Relaxed structures: P42/mnm MgSb2O6(001) on P4/nmm Ba2OTe(001)

5 cells of MgSb2O6(001) on 4 of Ba2OTe(001), with [2-10] along [100]; the film is strained by −3.0% and −3.0% in the plane and +2.2% along its normal. The learned potential PET-MAD placed the film on the substrate, for up to three pairs of terminations. DFT then relaxed up to 6 Å on each side of the interface, with the rest of the substrate held and the rest of the film rigid, and the same atoms of each slab alone.

The interface (32 Ba, 20 Mg, 136 O, 40 Sb and 16 Te atoms), relaxed in r2SCAN+rVV10:
244
Lattice="10.0835 0 0 0 10.0835 0 0 0 50.4" pbc="T T F"
Ba 0.003 2.524 6.785
Ba 5.045 2.524 6.785
Ba 0.003 7.565 6.785
Ba 5.045 7.565 6.785
Te 2.523 0.003 7.107
Te 7.565 0.003 7.107
Te 2.523 5.045 7.107
Te 7.565 5.045 7.107
O 0.005 2.526 9.165
O 5.047 2.526 9.165
O 0.005 7.567 9.165
O 5.047 7.567 9.165
Ba 5.036 0 10.072
Ba 10.078 0 10.072
Ba 2.514 2.521 10.067
Ba 7.556 2.521 10.067
Ba 5.036 5.042 10.072
Ba 10.078 5.042 10.072
Ba 2.514 7.563 10.067
Ba 7.556 7.563 10.067
O 2.521 0 10.948
O 7.563 0 10.948
O 2.521 5.042 10.948
O 7.563 5.042 10.948
Te 0 2.521 13.033
Te 5.042 2.521 13.033
Te 0 7.563 13.033
Te 5.042 7.563 13.033
Ba 2.521 0 13.387
Ba 7.563 0 13.387
Ba 2.521 5.042 13.387
Ba 7.563 5.042 13.387
Ba 0 2.521 16.701
Ba 5.042 2.521 16.701
Ba 0 7.563 16.701
Ba 5.042 7.563 16.701
Te 2.521 0 17.055
Te 7.563 0 17.055
Te 2.521 5.042 17.055
Te 7.563 5.042 17.055
O 0 2.521 19.14
O 5.042 2.521 19.14
O 0 7.563 19.14
O 5.042 7.563 19.14
Ba 2.51 2.504 20.019
Ba 7.569 2.591 20.028
Ba 5.073 5.074 19.966
Ba 2.507 7.535 19.992
Ba 7.585 7.614 20
Ba 0.013 10.042 19.972
Ba 5.056 0.002 20.08
Ba 10.066 5.08 20.072
O 7.516 5.129 20.85
O 2.519 0.009 20.947
O 7.614 0.14 20.913
O 2.587 4.952 20.891
Te 10.023 7.498 22.601
Te 5.038 7.632 22.873
Te 5.408 2.622 23.148
Ba 7.782 0.121 23.438
Te 9.943 3.151 23.43
Ba 2.708 5.095 23.373
Ba 7.477 5.464 23.437
Ba 2.353 9.51 23.452
O 1.771 1.27 25.004
O 7.322 8.292 25.079
O 2.847 7.3 25.538
O 7.887 1.72 25.731
O 6.06 5.647 25.742
O 4.673 0.112 25.823
O 2.107 4.334 25.796
O 8.777 5.797 25.815
O 0.486 8.214 25.825
Sb 4.617 6.83 25.939
Sb 6.131 2.403 25.994
Sb 0.252 4.577 25.974
O 4.21 2.799 26.092
Sb 8.784 7.952 26.159
Sb 3.089 1.078 26.266
Mg 1.672 7.683 27.301
Mg 9.096 1.527 27.425
O 6.712 3.682 27.435
Mg 7.273 5.528 27.444
O 8.718 9.652 27.435
O 9.901 3.404 27.483
Mg 3.216 3.88 27.488
O 3.962 5.652 27.498
O 2.279 9.662 27.455
O 0.689 5.816 27.555
O 5 7.842 27.562
Mg 5.456 9.665 27.621
O 5.951 1.401 27.697
O 7.971 7.322 27.79
O 2.584 2.02 27.856
O 0.412 1.122 29.123
Sb 6.34 2.661 29.148
Sb 0.286 4.655 29.096
O 8.501 5.121 29.143
Sb 4.38 6.658 29.13
O 2.566 7.344 29.139
O 0.216 8.137 29.121
Sb 8.434 8.692 29.147
O 4.168 0 29.208
Sb 2.287 0.584 29.165
O 8.168 1.99 29.171
O 4.53 3.348 29.16
O 2.145 4.156 29.19
O 6.173 5.945 29.171
O 6.595 9.302 29.225
O 10.036 3.441 30.629
O 0.648 5.855 30.635
O 5.937 1.468 30.671
Sb 9.391 1.617 30.699
O 2.686 1.817 30.664
Sb 3.334 3.647 30.704
O 6.777 3.807 30.685
O 3.922 5.501 30.669
Sb 7.384 5.649 30.705
O 8.037 7.467 30.653
Sb 1.326 7.664 30.689
O 4.801 7.84 30.651
O 1.938 9.503 30.697
Sb 5.365 9.701 30.72
O 8.782 9.862 30.691
Mg 2.334 0.613 32.274
O 0.476 1.24 32.275
O 8.225 2.004 32.274
Mg 6.367 2.629 32.274
O 4.51 3.257 32.275
O 2.175 4.021 32.274
Mg 0.317 4.646 32.274
O 8.543 5.273 32.275
O 6.209 6.037 32.274
Mg 4.351 6.663 32.274
O 2.493 7.29 32.275
O 0.159 8.054 32.274
Mg 8.384 8.679 32.274
O 6.526 9.307 32.275
O 4.192 10.071 32.274
Sb 9.392 1.621 33.841
Sb 3.342 3.638 33.841
Sb 7.376 5.655 33.841
Sb 1.326 7.672 33.841
Sb 5.359 9.688 33.841
O 5.974 1.446 33.895
O 2.73 1.796 33.895
O 10.008 3.463 33.895
O 6.763 3.813 33.895
O 3.958 5.479 33.895
O 0.713 5.829 33.895
O 7.991 7.496 33.895
O 4.747 7.846 33.895
O 1.941 9.513 33.895
O 8.78 9.863 33.895
O 4.176 -0.001 35.383
Sb 2.334 0.613 35.437
O 0.492 1.226 35.383
O 8.209 2.016 35.383
Sb 6.368 2.629 35.437
O 4.525 3.242 35.383
O 2.159 4.032 35.383
Sb 0.318 4.646 35.437
O 8.559 5.259 35.383
O 6.192 6.049 35.383
Sb 4.351 6.663 35.437
O 2.508 7.276 35.383
O 0.142 8.066 35.383
Sb 8.384 8.68 35.437
O 6.542 9.292 35.383
O 5.982 1.464 37.004
Mg 9.393 1.621 37.004
O 2.72 1.779 37.004
O 10.015 3.48 37.004
Mg 3.343 3.638 37.004
O 6.753 3.796 37.004
O 3.965 5.497 37.004
Mg 7.376 5.655 37.004
O 0.703 5.812 37.004
O 7.998 7.514 37.004
Mg 1.326 7.671 37.004
O 4.736 7.829 37.004
O 1.948 9.53 37.004
Mg 5.359 9.688 37.004
O 8.77 9.846 37.004
O 4.174 0.001 38.601
Sb 2.335 0.613 38.585
O 0.495 1.224 38.601
O 8.207 2.018 38.601
Sb 6.368 2.63 38.585
O 4.528 3.24 38.601
O 2.157 4.035 38.601
Sb 0.318 4.646 38.585
O 8.562 5.257 38.601
O 6.19 6.051 38.601
Sb 4.352 6.663 38.585
O 2.511 7.274 38.601
O 0.14 8.068 38.601
Sb 8.385 8.68 38.585
O 6.545 9.29 38.601
O 5.975 1.447 40.132
Sb 9.393 1.621 40.118
O 2.728 1.795 40.133
O 10.008 3.463 40.132
Sb 3.343 3.637 40.118
O 6.761 3.812 40.133
O 3.958 5.48 40.132
Sb 7.377 5.654 40.118
O 0.711 5.828 40.133
O 7.991 7.497 40.132
Sb 1.327 7.671 40.118
O 4.745 7.845 40.133
O 1.941 9.514 40.132
Sb 5.36 9.688 40.118
O 8.778 9.862 40.133
O 4.162 0.003 41.671
O 0.506 1.222 41.672
O 8.196 2.02 41.671
O 4.539 3.239 41.672
O 2.146 4.037 41.671
O 8.572 5.256 41.672
O 6.179 6.053 41.671
O 2.522 7.272 41.672
O 0.129 8.07 41.671
O 6.556 9.289 41.672
Mg 2.334 0.612 41.962
Mg 6.367 2.629 41.962
Mg 0.317 4.645 41.962
Mg 4.35 6.662 41.962
Mg 8.384 8.679 41.962
Sb 9.392 1.621 43.169
Sb 3.341 3.637 43.169
Sb 7.375 5.654 43.169
Sb 1.325 7.671 43.169
Sb 5.358 9.687 43.169
O 5.929 1.31 43.62
O 2.774 1.929 43.618
O 9.962 3.327 43.62
O 6.808 3.945 43.618
O 3.912 5.344 43.62
O 0.757 5.962 43.618
O 7.945 7.36 43.62
O 4.791 7.979 43.618
O 1.895 9.377 43.62
O 8.824 9.995 43.618

The strained slab of P42/mnm MgSb2O6(001) alone (20 Mg, 120 O and 40 Sb atoms), relaxed in r2SCAN+rVV10:
180
Lattice="10.0835 0 0 0 10.0835 0 0 0 32" pbc="T T F"
O 4.032 0.057 7.028
O 0.633 1.191 7.027
O 8.066 2.074 7.028
O 4.667 3.208 7.027
O 2.015 4.09 7.028
O 8.7 5.225 7.027
O 6.049 6.107 7.028
O 2.65 7.242 7.027
O 10.082 8.124 7.028
O 6.683 9.258 7.027
Sb 2.333 0.624 7.478
Sb 6.366 2.641 7.478
Sb 0.316 4.658 7.478
Sb 4.349 6.675 7.478
Sb 8.383 8.691 7.478
Mg 9.391 1.633 8.697
Mg 3.341 3.65 8.697
Mg 7.374 5.666 8.697
Mg 1.324 7.683 8.697
Mg 5.358 9.7 8.697
O 5.967 1.448 8.97
O 2.732 1.817 8.97
O 10 3.465 8.97
O 6.765 3.834 8.969
O 3.95 5.482 8.97
O 0.715 5.851 8.97
O 7.983 7.499 8.97
O 4.748 7.867 8.969
O 1.933 9.515 8.97
O 8.782 9.884 8.969
O 4.171 0.009 10.514
Sb 2.333 0.625 10.53
O 0.494 1.241 10.514
O 8.204 2.026 10.514
Sb 6.366 2.642 10.53
O 4.527 3.257 10.514
O 2.154 4.042 10.514
Sb 0.316 4.658 10.53
O 8.561 5.274 10.514
O 6.188 6.059 10.514
Sb 4.349 6.675 10.53
O 2.511 7.291 10.514
O 0.137 8.076 10.514
Sb 8.383 8.692 10.53
O 6.544 9.308 10.514
O 5.965 1.454 12.037
O 2.733 1.813 12.038
O 9.999 3.471 12.037
O 6.766 3.829 12.038
O 3.949 5.487 12.037
O 0.716 5.846 12.038
O 7.982 7.504 12.037
O 4.749 7.863 12.038
O 1.932 9.521 12.037
O 8.783 9.88 12.038
Sb 9.391 1.633 12.059
Sb 3.341 3.65 12.059
Sb 7.374 5.667 12.059
Sb 1.324 7.684 12.059
Sb 5.357 9.7 12.059
O 4.19 0 13.635
Mg 2.332 0.625 13.635
O 0.474 1.252 13.636
O 8.223 2.016 13.635
Mg 6.365 2.642 13.635
O 4.508 3.269 13.636
O 2.173 4.033 13.635
Mg 0.315 4.658 13.635
O 8.541 5.286 13.636
O 6.207 6.05 13.635
Mg 4.349 6.675 13.635
O 2.491 7.302 13.636
O 0.157 8.066 13.635
Mg 8.382 8.692 13.635
O 6.524 9.319 13.636
Sb 9.39 1.634 15.202
Sb 3.34 3.65 15.202
Sb 7.374 5.667 15.202
Sb 1.323 7.684 15.202
Sb 5.357 9.7 15.202
O 5.972 1.458 15.256
O 2.728 1.808 15.257
O 10.006 3.475 15.256
O 6.761 3.825 15.257
O 3.956 5.492 15.256
O 0.711 5.842 15.257
O 7.989 7.508 15.256
O 4.745 7.858 15.257
O 1.939 9.525 15.256
O 8.778 9.875 15.257
O 4.174 0.011 16.744
O 0.49 1.238 16.745
O 8.207 2.028 16.744
O 4.523 3.254 16.745
O 2.157 4.045 16.744
O 8.556 5.271 16.745
O 6.19 6.061 16.744
O 2.506 7.288 16.745
O 0.14 8.078 16.744
O 6.54 9.305 16.745
Sb 2.332 0.625 16.799
Sb 6.366 2.642 16.799
Sb 0.315 4.658 16.799
Sb 4.349 6.675 16.799
Sb 8.382 8.692 16.799
O 5.98 1.476 18.365
Mg 9.391 1.633 18.365
O 2.718 1.791 18.365
O 10.013 3.492 18.365
Mg 3.341 3.65 18.365
O 6.751 3.808 18.365
O 3.963 5.509 18.365
Mg 7.374 5.667 18.365
O 0.701 5.824 18.365
O 7.996 7.526 18.365
Mg 1.324 7.684 18.365
O 4.734 7.841 18.365
O 1.946 9.543 18.365
Mg 5.357 9.7 18.365
O 8.768 9.858 18.365
Sb 2.333 0.625 19.946
Sb 6.366 2.642 19.946
Sb 0.316 4.659 19.946
Sb 4.349 6.675 19.946
Sb 8.383 8.692 19.946
O 4.172 0.013 19.962
O 0.493 1.236 19.963
O 8.205 2.03 19.962
O 4.526 3.253 19.963
O 2.155 4.047 19.962
O 8.559 5.269 19.963
O 6.188 6.064 19.962
O 2.509 7.286 19.963
O 0.138 8.08 19.962
O 6.543 9.303 19.963
O 5.972 1.459 21.494
Sb 9.391 1.633 21.48
O 2.726 1.807 21.494
O 10.006 3.476 21.494
Sb 3.341 3.65 21.48
O 6.759 3.824 21.494
O 3.956 5.492 21.494
Sb 7.375 5.666 21.48
O 0.709 5.84 21.494
O 7.989 7.509 21.494
Sb 1.325 7.683 21.48
O 4.743 7.857 21.494
O 1.939 9.526 21.494
Sb 5.358 9.7 21.48
O 8.776 9.874 21.494
O 4.16 0.016 23.032
O 0.504 1.234 23.033
O 8.194 2.032 23.032
O 4.537 3.251 23.033
O 2.143 4.049 23.032
O 8.57 5.268 23.033
O 6.177 6.066 23.032
O 2.52 7.284 23.033
O 0.127 8.082 23.032
O 6.554 9.301 23.033
Mg 2.332 0.624 23.323
Mg 6.365 2.641 23.323
Mg 0.315 4.657 23.323
Mg 4.348 6.674 23.323
Mg 8.382 8.691 23.323
Sb 9.389 1.633 24.53
Sb 3.339 3.649 24.53
Sb 7.373 5.666 24.53
Sb 1.323 7.683 24.53
Sb 5.356 9.7 24.53
O 5.927 1.322 24.982
O 2.772 1.941 24.98
O 9.96 3.339 24.982
O 6.805 3.957 24.98
O 3.91 5.356 24.982
O 0.755 5.974 24.98
O 7.943 7.372 24.982
O 4.789 7.991 24.98
O 1.893 9.389 24.982
O 8.822 10.008 24.98
